Relaxed structures: Pbam PbZrO3(001) on C2/m Ga4GeO8(001)

1 cell of PbZrO3(001) on 4 of Ga4GeO8(001), with [100] along [010]; the film is strained by +3.2% and +2.3% in the plane and −1.6% along its normal. The learned potential PET-MAD placed the film on the substrate, for up to three pairs of terminations. DFT then relaxed up to 6 Å on each side of the interface, with the rest of the substrate held and the rest of the film rigid, and the same atoms of each slab alone.

The interface (48 Ga, 12 Ge, 168 O, 24 Pb and 24 Zr atoms), relaxed in r2SCAN+rVV10:
276
Lattice="-6.0142 0 0 0 -12.1829 0 0 0 60.48" pbc="T T F"
O -4.508 -10.882 7.14
O -1.501 -10.882 7.14
O -6.012 -4.791 7.14
O -3.004 -4.791 7.14
O -4.51 -7.479 7.845
O -1.503 -7.479 7.845
O -6.013 -1.388 7.845
O -3.006 -1.388 7.845
Ga -6.013 -6.34 8.052
Ga -3.006 -6.34 8.052
Ga -4.51 -0.248 8.052
Ga -1.502 -0.248 8.052
Ga -4.51 -9.4 8.165
Ga -1.503 -9.4 8.165
Ga -6.014 -3.309 8.165
Ga -3.006 -3.309 8.165
O -3.007 -9.536 9.226
O 0 -9.536 9.226
O -4.51 -3.444 9.226
O -1.503 -3.444 9.226
O -4.511 -11.796 9.898
O -1.504 -11.796 9.898
O -3.008 -5.704 9.898
O -0.001 -5.704 9.898
Ge -3.007 -10.788 10.646
Ge 0 -10.788 10.646
Ge -4.511 -4.696 10.646
Ge -1.504 -4.696 10.646
O -4.511 -9.745 11.255
O -1.504 -9.745 11.255
O -3.007 -3.654 11.255
O 0 -3.654 11.255
O -3.007 -11.597 12.307
O 0 -11.597 12.307
O -4.511 -5.506 12.307
O -1.504 -5.506 12.307
Ga -4.511 -8.833 12.813
Ga -1.504 -8.833 12.813
Ga -3.007 -2.742 12.813
Ga 0 -2.742 12.813
O -3.007 -7.819 12.992
O 0 -7.819 12.992
O -4.511 -1.728 12.992
O -1.504 -1.728 12.992
Ga -4.511 -12.016 13.424
Ga -1.504 -12.016 13.424
Ga -3.007 -5.924 13.424
Ga 0 -5.924 13.424
O -4.511 -10.098 14.198
O -1.504 -10.098 14.198
O -3.007 -4.006 14.198
O 0 -4.006 14.198
O -4.511 -6.139 14.782
O -1.504 -6.139 14.782
O -3.007 -0.048 14.782
O 0 -0.048 14.782
Ga -3.007 -10.313 15.556
Ga 0 -10.313 15.556
Ga -4.511 -4.221 15.556
Ga -1.504 -4.221 15.556
O -3.007 -8.418 15.988
O 0 -8.418 15.988
O -4.511 -2.326 15.988
O -1.504 -2.326 15.988
Ga -4.511 -7.403 16.167
Ga -1.504 -7.403 16.167
Ga -3.007 -1.312 16.167
Ga 0 -1.312 16.167
O -4.511 -10.731 16.673
O -1.504 -10.731 16.673
O -3.007 -4.64 16.673
O 0 -4.64 16.673
O -4.511 -6.533 17.793
O -1.504 -6.533 17.793
O -3.007 -0.442 17.793
O 0 -0.442 17.793
Ge -4.511 -11.504 18.334
Ge -1.504 -11.504 18.334
Ge -3.007 -5.412 18.334
Ge 0 -5.412 18.334
O -3.007 -10.383 18.875
O 0 -10.383 18.875
O -4.511 -4.292 18.875
O -1.504 -4.292 18.875
O -3.007 -6.185 19.994
O 0 -6.185 19.994
O -4.511 -0.093 19.994
O -1.504 -0.093 19.994
Ga -3.007 -9.513 20.501
Ga 0 -9.513 20.501
Ga -4.511 -3.421 20.501
Ga -1.504 -3.421 20.501
O -4.511 -8.498 20.68
O -1.504 -8.498 20.68
O -3.007 -2.407 20.68
O 0 -2.407 20.68
Ga -4.511 -6.603 21.112
Ga -1.504 -6.603 21.112
Ga -3.007 -0.512 21.112
Ga 0 -0.512 21.112
O -3.007 -10.777 21.886
O 0 -10.777 21.886
O -4.511 -4.685 21.886
O -1.504 -4.685 21.886
O -3.007 -6.818 22.47
O 0 -6.818 22.47
O -4.511 -0.727 22.47
O -1.504 -0.727 22.47
Ga -4.511 -10.992 23.244
Ga -1.504 -10.992 23.244
Ga -3.007 -4.9 23.244
Ga 0 -4.9 23.244
O -4.511 -9.097 23.676
O -1.504 -9.097 23.676
O -3.007 -3.005 23.676
O 0 -3.005 23.676
Ga -3.007 -8.083 23.854
Ga 0 -8.083 23.854
Ga -4.511 -1.991 23.854
Ga -1.504 -1.991 23.854
O -5.986 -11.372 24.373
O -3.016 -11.364 24.387
O -4.502 -5.273 24.387
O -1.532 -5.281 24.373
O -0.013 -7.139 25.405
O -1.49 -1.047 25.404
O -3.021 -7.249 25.489
O -4.496 -1.157 25.489
Ge -5.984 -12.167 26.019
Ge -2.974 -12.163 26.04
Ge -4.544 -6.072 26.04
Ge -1.534 -6.075 26.019
O -1.44 -11.05 26.564
O -0.063 -4.959 26.565
O -4.476 -11.288 26.814
O -3.041 -5.196 26.814
O -1.356 -7.19 27.565
O -4.714 -7.125 27.613
O -0.146 -1.099 27.565
O -2.803 -1.033 27.613
Ga -1.386 -10.181 28.167
Ga -3.036 -7.328 28.213
Ga -0.117 -4.09 28.168
Ga -4.481 -1.237 28.213
O -2.92 -9.185 28.557
O -4.597 -3.094 28.558
O -5.893 -9.33 28.833
O -1.623 -3.238 28.834
Ga -0.096 -7.203 28.973
Ga -1.407 -1.111 28.973
Ga -4.278 -10.33 29.13
Ga -3.238 -4.238 29.131
O -1.689 -11.485 29.434
O -5.829 -5.394 29.435
O -4.638 -12.103 29.526
O -2.878 -6.011 29.526
O -0.459 -7.573 30.864
O -1.043 -1.481 30.864
O -4.121 -9.938 31.008
O -3.395 -3.846 31.008
Pb -0.621 -10.21 31.187
Pb -0.88 -4.12 31.188
Pb -3.765 -7.097 31.354
Pb -3.75 -1.006 31.353
O -2.391 -11.854 32.797
O -5.329 -11.824 32.758
O -5.125 -5.761 32.796
O -2.187 -5.732 32.757
Zr -0.771 -7.223 32.905
Zr -0.73 -1.132 32.904
Zr -3.682 -10.19 32.961
Zr -3.833 -4.099 32.961
O -2.233 -8.732 33.087
O -5.283 -2.641 33.087
O -5.264 -8.756 33.377
O -2.252 -2.665 33.377
O -3.955 -10.62 35.005
Pb -0.354 -10.214 35.043
O -0.558 -6.871 34.985
O -3.56 -4.529 35.005
Pb -1.147 -4.121 35.045
Pb -3.362 -1.066 35.049
O -0.944 -0.78 34.985
Pb -4.153 -7.161 35.051
O -5.261 -8.728 36.633
O -2.257 -2.633 36.637
O -2.256 -8.724 36.834
O -5.267 -2.64 36.831
Zr -3.653 -10.226 36.998
Zr -0.854 -7.228 36.997
Zr -3.864 -4.134 36.996
Zr -0.647 -1.138 36.997
O -2.437 -11.883 37.241
O -5.445 -11.662 37.238
O -5.077 -5.794 37.243
O -2.069 -5.569 37.241
Pb -0.402 -10.351 39.014
O -4.072 -9.929 39.015
O -0.436 -7.531 39.014
Pb -4.105 -7.104 39.017
Pb -1.099 -4.259 39.014
O -3.444 -3.835 39.013
O -1.064 -1.432 39.014
Pb -3.409 -1.012 39.014
O -2.439 -11.885 40.788
O -5.446 -11.661 40.791
O -5.079 -5.792 40.785
O -2.072 -5.572 40.785
Zr -3.654 -10.225 41.032
Zr -0.855 -7.228 41.031
Zr -3.862 -4.134 41.031
Zr -0.647 -1.139 41.032
O -2.254 -8.726 41.196
O -5.265 -2.639 41.194
O -5.259 -8.726 41.394
O -2.258 -2.633 41.392
O -3.939 -10.616 43.044
Pb -0.356 -10.231 43.044
Pb -4.152 -7.232 43.046
O -0.568 -6.835 43.044
O -3.576 -4.529 43.044
Pb -1.147 -4.138 43.045
Pb -3.362 -1.128 43.043
O -0.935 -0.745 43.044
O -5.261 -8.728 44.692
O -2.257 -2.633 44.696
O -2.256 -8.724 44.893
O -5.267 -2.64 44.891
Zr -3.653 -10.226 45.057
Zr -0.854 -7.228 45.056
Zr -3.864 -4.134 45.055
Zr -0.647 -1.138 45.056
O -2.437 -11.883 45.3
O -5.445 -11.662 45.297
O -5.077 -5.794 45.302
O -2.069 -5.569 45.3
Pb -0.402 -10.351 47.073
O -4.072 -9.929 47.074
O -0.436 -7.531 47.073
Pb -4.105 -7.104 47.076
Pb -1.099 -4.259 47.073
O -3.444 -3.835 47.073
O -1.064 -1.432 47.073
Pb -3.409 -1.012 47.073
O -2.439 -11.885 48.847
O -5.079 -5.792 48.844
O -2.072 -5.572 48.844
O -5.446 -11.661 48.85
Zr -3.659 -10.241 49.084
Zr -0.853 -7.208 49.081
Zr -3.864 -4.149 49.081
Zr -0.653 -1.114 49.083
O -2.252 -8.727 49.209
O -5.267 -2.636 49.209
O -5.258 -8.729 49.543
O -2.259 -2.633 49.542
O -3.744 -10.525 51.139
O -0.751 -6.943 51.14
O -3.762 -4.433 51.136
O -0.748 -0.846 51.14
Pb -0.458 -10.033 51.296
Pb -4.06 -7.407 51.299
Pb -1.053 -3.945 51.29
Pb -3.46 -1.313 51.294
O -5.254 -8.733 52.794
O -2.26 -2.637 52.792
Zr -3.934 -4.294 53.049
Zr -3.586 -10.388 53.052
O -2.25 -8.729 53.073
Zr -0.927 -7.061 53.055
O -5.266 -2.64 53.072
Zr -0.58 -0.971 53.054
O -2.224 -11.847 53.315
O -5.23 -11.703 53.313
O -5.293 -5.756 53.311
O -2.288 -5.611 53.311

The strained slab of Pbam PbZrO3(001) alone (72 O, 24 Pb and 24 Zr atoms), relaxed in r2SCAN+rVV10:
120
Lattice="-6.0142 0 0 0 -12.1829 0 0 0 35.84" pbc="T T F"
Pb -0.402 -10.041 6.814
O -4.204 -9.721 6.801
O -0.302 -7.71 6.8
Pb -4.104 -7.392 6.802
Pb -1.097 -3.956 6.805
O -3.31 -3.638 6.8
O -1.198 -1.626 6.801
Pb -3.409 -1.307 6.813
O -2.506 -11.961 8.495
O -5.512 -11.574 8.494
O -4.994 -5.881 8.498
O -1.987 -5.469 8.498
Zr -3.671 -10.267 8.706
O -2.257 -8.714 8.739
Zr -0.834 -7.172 8.707
Zr -3.843 -4.176 8.707
O -5.27 -2.639 8.739
Zr -0.666 -1.081 8.706
O -5.268 -8.727 9.174
O -2.264 -2.623 9.174
O -3.938 -10.577 10.75
Pb -0.337 -10.203 10.778
Pb -4.168 -7.236 10.772
O -0.564 -6.859 10.751
O -3.572 -4.49 10.751
Pb -1.162 -4.113 10.773
Pb -3.345 -1.142 10.776
O -0.935 -0.773 10.75
O -5.259 -8.721 12.403
O -2.255 -2.626 12.407
O -2.254 -8.717 12.604
O -5.265 -2.633 12.601
Zr -3.651 -10.219 12.768
Zr -0.852 -7.221 12.767
Zr -3.862 -4.127 12.766
Zr -0.645 -1.131 12.767
O -2.435 -11.876 13.011
O -5.443 -11.654 13.008
O -5.075 -5.787 13.012
O -2.067 -5.561 13.011
Pb -0.4 -10.344 14.783
O -4.07 -9.922 14.784
O -0.434 -7.524 14.784
Pb -4.103 -7.097 14.787
Pb -1.097 -4.251 14.784
O -3.442 -3.828 14.783
O -1.062 -1.425 14.784
Pb -3.407 -1.005 14.784
O -2.437 -11.878 16.558
O -5.444 -11.654 16.561
O -5.077 -5.785 16.555
O -2.07 -5.564 16.554
Zr -3.652 -10.218 16.802
Zr -0.853 -7.221 16.801
Zr -3.86 -4.127 16.801
Zr -0.645 -1.131 16.802
O -2.252 -8.719 16.966
O -5.263 -2.631 16.964
O -5.257 -8.719 17.164
O -2.256 -2.626 17.162
O -3.937 -10.609 18.814
Pb -0.354 -10.224 18.814
Pb -4.15 -7.225 18.815
O -0.566 -6.828 18.814
O -3.574 -4.522 18.814
Pb -1.145 -4.131 18.815
Pb -3.36 -1.121 18.813
O -0.933 -0.738 18.814
O -5.259 -8.721 20.462
O -2.255 -2.626 20.466
O -2.254 -8.717 20.663
O -5.265 -2.633 20.66
Zr -3.651 -10.219 20.827
Zr -0.852 -7.221 20.826
Zr -3.862 -4.127 20.825
Zr -0.645 -1.131 20.826
O -2.435 -11.876 21.07
O -5.443 -11.654 21.067
O -5.075 -5.787 21.072
O -2.067 -5.561 21.07
Pb -0.4 -10.344 22.843
O -4.07 -9.922 22.844
O -0.434 -7.524 22.843
Pb -4.103 -7.097 22.846
Pb -1.097 -4.251 22.843
O -3.442 -3.828 22.842
O -1.062 -1.425 22.843
Pb -3.407 -1.005 22.843
O -2.437 -11.878 24.617
O -5.444 -11.654 24.62
O -5.077 -5.785 24.614
O -2.07 -5.564 24.614
Zr -3.657 -10.234 24.854
Zr -0.851 -7.201 24.851
Zr -3.862 -4.142 24.851
Zr -0.651 -1.107 24.853
O -2.25 -8.72 24.979
O -5.265 -2.629 24.979
O -5.256 -8.721 25.313
O -2.257 -2.626 25.312
O -3.742 -10.518 26.909
O -0.749 -6.935 26.909
O -3.76 -4.426 26.906
O -0.746 -0.839 26.91
Pb -0.456 -10.026 27.066
Pb -4.058 -7.4 27.069
Pb -1.051 -3.938 27.06
Pb -3.458 -1.306 27.064
O -5.252 -8.726 28.564
O -2.258 -2.63 28.562
Zr -3.584 -10.381 28.822
O -2.248 -8.722 28.843
Zr -0.925 -7.054 28.825
Zr -3.932 -4.287 28.819
O -5.264 -2.633 28.842
Zr -0.578 -0.963 28.824
O -2.222 -11.84 29.085
O -5.228 -11.696 29.083
O -5.291 -5.749 29.081
O -2.286 -5.603 29.081
